Orthorhombic SnCuS2 from first principles

This crystal was built from PtCuS2 (Pmna; itself a constructed crystal) by replacing Pt by Sn.

We optimised the atoms and lattice with plane-wave r2SCAN in our DFT code, keeping the symmetry. We then ran the hybrid HSE06 (our DFT code) on the result. For comparison we relaxed it with PBEsol (our DFT code) and the machine-learned potential PET-OMAD-S.

Computing times, on virtual CPUs of a shared AMD EPYC server
Method | k-points | One run
r2SCAN (our DFT code) | 6×7×7 | 70 s on 1 CPU
PBEsol (our DFT code) | 6×7×7 | 92 s on 1 CPU
r2SCAN+SOC (our DFT code) | 6×7×7 | 96 s on 4 CPUs
MS-PBEl (VASP) | 6×7×7 | not given
HSE06 (our DFT code) | 5×6×6 | 84 s on 4 CPUs
PET-OMAD-S | n/a | under 1 s on 1 CPU
One run is the wall time to compute the 8-atom cell from scratch, at fixed geometry with those k-points, plus any analysis of its bands, orbitals and charges, which differs between methods.

The cell's proportions changed by 78% as it relaxed. A machine-learned potential finds that this structure, once disturbed, distorts and gains at least 133 meV per atom. The formation energy's elemental references include the S8 molecule. HSE06 tends to make a metal's bands too wide and its moments too large, so a GGA is often nearer to measurement. The density of states is a broadened average over interpolated bands, and can be 20% or more from the value at the Fermi level itself.

The crystal is orthorhombic (Pmna). Its primitive cell in extended XYZ format, in Å:
8
Lattice="6.8513 0 0 0 6.2129 0 0 0 3.7716" pbc="T T T"
S 1.713 1.337 0.943
S 5.138 4.876 2.829
S 1.713 4.876 2.829
S 5.138 1.337 0.943
Cu 0 0 0
Cu 3.426 0 1.886
Sn 3.426 3.106 0
Sn 0 3.106 1.886

Formation energy (eV/atom): r2SCAN gives −0.120, PBEsol gives −0.130, PET-OMAD-S gives −0.112
Volume per atom (Å³): r2SCAN gives 20.07, PBEsol gives 19.09, PET-OMAD-S gives 19.43
Density of states at E_F (states/eV per atom): r2SCAN gives 0.45, HSE06 gives 0.35, PBEsol gives 0.50
Highest phonon at Γ (cm⁻¹): PBEsol gives 294, PET-OMAD-S gives 274

It has no band gap in r2SCAN, and the states at the Fermi level are mainly S p and Cu d. It has none in HSE06 either. MS-PBEl in the program VASP disagrees on the formation energy, giving 0.047 eV/atom.

At 0 K, PBEsol finds it unstable against strain.